Relaxed structures: Ti4C3Bi

One point defect at a time was put into Ti4C3Bi: Ti vacancy (6-fold site); Bi vacancy. The perfect cell has 32 atoms. Its lattice was held, and the atoms relaxed.

A neutral Ti vacancy (6-fold site) in Ti4C3Bi (R-3m), 32-atom cell, relaxed in r2SCAN:
{"group": "R3m", "cell": {"a": 6.349, "c": 35.986}, "sites": [["Bi", "3a", 0, 0, 0.0002], ["Bi", "9b", 0.001, 0.5005, 0.0007], ["C", "3a", 0, 0, 0.2365], ["C", "3a", 0, 0, 0.5006], ["C", "3a", 0, 0, 0.7642], ["C", "9b", 0.0135, 0.5067, 0.2393], ["C", "9b", 0.1667, 0.3334, 0.0956], ["C", "9b", 0.1734, 0.3469, 0.8324], ["Ti", "3a", 0, 0, 0.1335], ["Ti", "3a", 0, 0, 0.4034], ["Ti", "3a", 0, 0, 0.5987], ["Ti", "9b", 0.0021, 0.501, 0.8652], ["Ti", "9b", 0.0026, 0.5013, 0.4024], ["Ti", "9b", 0.0098, 0.5049, 0.5946], ["Ti", "9b", 0.1716, 0.3433, 0.4688]]}

A neutral Ti vacancy (6-fold site) in Ti4C3Bi (R-3m), 32-atom cell, relaxed in PBEsol:
{"group": "R3m", "cell": {"a": 6.299, "c": 35.64}, "sites": [["Bi", "3a", 0, 0, 0.0001], ["Bi", "9b", 0.001, 0.5005, 0.0005], ["C", "3a", 0, 0, 0.2361], ["C", "3a", 0, 0, 0.5005], ["C", "3a", 0, 0, 0.7644], ["C", "9b", 0.0127, 0.5063, 0.2387], ["C", "9b", 0.1667, 0.3334, 0.0962], ["C", "9b", 0.1723, 0.3445, 0.8327], ["Ti", "3a", 0, 0, 0.1335], ["Ti", "3a", 0, 0, 0.4032], ["Ti", "3a", 0, 0, 0.5988], ["Ti", "9b", 0.0017, 0.5009, 0.8654], ["Ti", "9b", 0.0024, 0.5012, 0.4023], ["Ti", "9b", 0.0094, 0.5047, 0.5948], ["Ti", "9b", 0.1711, 0.3421, 0.4686]]}

A neutral Bi vacancy in Ti4C3Bi (R-3m), 32-atom cell, relaxed in r2SCAN:
{"group": "R-3m", "cell": {"a": 6.349, "c": 35.986}, "sites": [["Bi", "9d", 0, 0.5, 0.5], ["C", "3a", 0, 0, 0], ["C", "6c", 0, 0, 0.2613], ["C", "9e", 0, 0.5, 0], ["C", "18h", 0.001, 0.5005, 0.7373], ["Ti", "6c", 0, 0, 0.098], ["Ti", "6c", 0, 0, 0.3659], ["Ti", "18h", 0.0019, 0.5009, 0.6339], ["Ti", "18h", 0.0029, 0.5015, 0.0983]]}

A neutral Bi vacancy in Ti4C3Bi (R-3m), 32-atom cell, relaxed in PBEsol:
{"group": "R-3m", "cell": {"a": 6.299, "c": 35.64}, "sites": [["Bi", "9e", 0, 0.5, 0], ["C", "3b", 0, 0, 0.5], ["C", "6c", 0, 0, 0.2382], ["C", "9d", 0, 0.5, 0.5], ["C", "18h", 0.0004, 0.5002, 0.237], ["Ti", "6c", 0, 0, 0.1339], ["Ti", "6c", 0, 0, 0.4018], ["Ti", "18h", 0.0015, 0.5007, 0.1339], ["Ti", "18h", 0.0017, 0.5008, 0.5984]]}
